Relaxed structures: Pnma SrV2O6(100) on P42/nmc ZrO2(101)

1 cell of SrV2O6(100) on 2 of ZrO2(101), with [010] along [010]; the film is strained by +0.9% and −1.4% in the plane and +0.6% along its normal. The learned potential PET-MAD placed the film on the substrate, for up to three pairs of terminations. DFT then relaxed up to 6 Å on each side of the interface, with the rest of the substrate held and the rest of the film rigid, and the same atoms of each slab alone.

The interface (104 O, 8 Sr, 16 V and 28 Zr atoms), relaxed in r2SCAN+rVV10:
156
Lattice="3.5958 0 0 0 12.6463 0 0 0 57.6" pbc="T T F"
O 1.778 5.756 7.026
O 1.778 12.079 7.026
O 0.002 2.259 7.241
O 0.002 8.582 7.241
Zr 1.793 1.315 7.855
Zr 1.793 7.638 7.855
Zr 0.019 4.576 7.972
Zr 0.019 10.899 7.972
O 1.805 3.701 8.544
O 1.805 10.024 8.544
O 3.587 0.112 8.803
O 3.587 6.435 8.803
O 1.793 1.536 9.939
O 1.793 7.86 9.939
O 0.005 4.298 10.207
O 0.005 10.621 10.207
Zr 1.799 3.415 10.8
Zr 1.799 9.738 10.8
Zr 0.002 0.289 10.854
Zr 0.002 6.612 10.854
O 1.799 5.743 11.426
O 1.799 12.066 11.426
O 3.595 2.171 11.706
O 3.595 8.494 11.706
O 1.798 3.611 12.889
O 1.798 9.934 12.889
O 0 0.022 13.184
O 0 6.346 13.184
Zr 0 2.328 13.776
Zr 1.798 5.489 13.776
Zr 0 8.651 13.776
Zr 1.798 11.812 13.776
O 1.798 1.471 14.368
O 1.798 7.795 14.368
O 0 4.206 14.663
O 0 10.53 14.663
O 1.798 5.655 15.847
O 1.798 11.978 15.847
O 0 2.067 16.142
O 0 8.39 16.142
Zr 1.798 1.211 16.734
Zr 0 4.372 16.734
Zr 1.798 7.534 16.734
Zr 0 10.696 16.734
O 1.798 3.516 17.326
O 1.798 9.839 17.326
O 0 6.251 17.621
O 0 12.574 17.621
O 1.798 1.377 18.805
O 1.798 7.7 18.805
O 0 4.112 19.1
O 0 10.435 19.1
Zr 0 0.094 19.692
Zr 1.798 3.256 19.692
Zr 0 6.417 19.692
Zr 1.798 9.579 19.692
O 1.798 5.561 20.284
O 1.798 11.884 20.284
O 0 1.973 20.579
O 0 8.296 20.579
O 1.773 3.428 21.761
O 1.829 9.726 21.764
O 0.026 6.17 22.054
O 3.57 12.468 22.051
Zr 1.766 11.606 22.624
Zr 3.506 2.166 22.651
Zr 1.822 5.312 22.654
Zr 0.087 8.444 22.672
O 1.711 1.296 23.241
O 1.883 7.593 23.281
O 3.525 4.046 23.527
O 0.095 10.313 23.563
O 1.694 5.443 24.719
O 1.919 11.829 24.656
O 3.485 1.889 24.917
O 0.129 8.101 25.061
Zr 1.619 1.04 25.497
Zr 3.474 4.183 25.609
Zr 1.998 7.283 25.643
Zr 0.155 10.606 25.619
O 1.951 9.731 26.216
O 1.682 3.225 26.278
O 0.232 12.461 26.502
O 3.342 5.909 26.605
O 1.563 7.616 27.837
V 1.554 7.354 29.416
O 1.564 5.717 29.731
O 3.356 7.824 29.825
O 1.566 2.512 30.48
Sr 3.363 4.313 30.723
O 1.56 8.378 31.271
O 1.567 0.021 31.53
V 3.358 7.991 31.764
V 1.567 1.61 31.873
O 3.36 6.487 32.319
O 3.364 1.935 32.411
O 1.566 4.242 32.62
O 3.36 9.082 33.091
Sr 1.564 10.743 33.133
O 1.567 1.662 33.969
O 3.363 12.223 34.066
V 3.364 1.205 34.336
V 1.566 4.481 34.254
O 3.364 3.982 34.603
O 1.566 6.098 34.584
O 1.567 9.481 35.283
Sr 3.365 7.652 35.562
O 3.364 1.455 35.983
O 1.565 3.663 36.159
O 1.566 11.849 36.375
V 3.363 3.976 36.651
V 1.567 10.303 36.766
O 3.362 5.522 37.041
O 3.365 9.987 37.259
O 1.567 7.768 37.433
Sr 1.566 1.33 37.855
O 3.364 3.157 38.136
O 1.567 10.289 38.831
O 3.365 12.366 38.834
V 1.566 7.565 39.093
V 3.365 10.77 39.187
O 1.565 5.968 39.446
O 3.364 8.048 39.45
O 1.566 2.537 40.149
Sr 3.363 4.363 40.426
O 3.364 10.562 40.847
O 1.567 8.348 41.018
O 1.567 0.164 41.225
V 3.365 8.035 41.515
V 1.565 1.707 41.627
O 3.367 6.491 41.914
O 3.363 2.022 42.123
O 1.566 4.248 42.296
Sr 1.566 10.686 42.719
O 3.365 8.86 42.995
O 1.565 1.688 43.662
O 3.365 12.223 43.688
V 1.565 4.509 43.944
V 3.362 1.197 44.004
O 1.567 6.133 44.224
O 3.363 4.059 44.315
Sr 3.364 7.629 45.179
O 1.566 9.263 45.206
O 3.363 1.458 45.631
O 1.565 3.768 45.864
O 1.568 11.841 45.994
V 3.362 4.093 46.402
V 1.565 10.339 46.555
O 3.363 5.681 46.768
O 3.363 9.94 47.023
Sr 1.564 1.339 47.474
O 3.364 3.18 47.788
O 1.565 10.534 48.495
O 3.363 0.031 48.562
V 3.363 11.025 48.922
O 3.36 10.839 50.482

The strained slab of Pnma SrV2O6(100) alone (48 O, 8 Sr and 16 V atoms), relaxed in r2SCAN+rVV10:
72
Lattice="3.5958 0 0 0 12.6463 0 0 0 35.84" pbc="T T F"
O 1.58 7.499 6.58
V 1.58 7.284 8.137
O 1.58 5.628 8.487
O 3.378 7.764 8.57
O 1.58 2.492 9.271
Sr 3.378 4.325 9.572
O 1.58 8.37 10.023
O 1.581 12.641 10.296
V 3.377 7.973 10.505
V 1.58 1.582 10.656
O 3.378 6.476 11.086
O 3.378 1.902 11.198
O 1.58 4.215 11.421
O 3.379 9.065 11.84
Sr 1.581 10.7 11.889
O 1.581 1.625 12.75
O 3.378 12.187 12.849
V 3.378 1.167 13.116
V 1.58 4.466 13.051
O 3.378 3.97 13.393
O 1.581 6.084 13.371
O 1.582 9.457 14.065
Sr 3.38 7.629 14.343
O 3.379 1.431 14.764
O 1.58 3.639 14.94
O 1.581 11.825 15.156
V 3.378 3.953 15.432
V 1.582 10.279 15.547
O 3.376 5.499 15.823
O 3.38 9.963 16.041
O 1.581 7.744 16.214
Sr 1.581 1.307 16.636
O 3.379 3.134 16.917
O 1.582 10.265 17.612
O 3.379 12.343 17.615
V 1.58 7.542 17.874
V 3.38 10.746 17.968
O 1.58 5.944 18.227
O 3.379 8.024 18.232
O 1.581 2.513 18.93
Sr 3.378 4.34 19.208
O 3.379 10.539 19.628
O 1.582 8.324 19.799
O 1.582 0.14 20.006
V 3.38 8.012 20.296
V 1.58 1.684 20.408
O 3.381 6.467 20.695
O 3.378 1.998 20.904
O 1.581 4.224 21.077
Sr 1.581 10.662 21.5
O 3.379 8.836 21.776
O 1.58 1.665 22.443
O 3.379 12.2 22.469
V 1.58 4.486 22.724
V 3.377 1.173 22.785
O 1.582 6.11 23.005
O 3.378 4.035 23.096
Sr 3.378 7.605 23.96
O 1.581 9.24 23.987
O 3.377 1.435 24.412
O 1.58 3.745 24.645
O 1.583 11.818 24.774
V 3.377 4.07 25.183
V 1.579 10.315 25.336
O 3.378 5.657 25.549
O 3.378 9.916 25.804
Sr 1.578 1.315 26.255
O 3.378 3.156 26.569
O 3.377 0.007 27.343
O 1.58 10.511 27.276
V 3.378 11.001 27.704
O 3.375 10.815 29.263
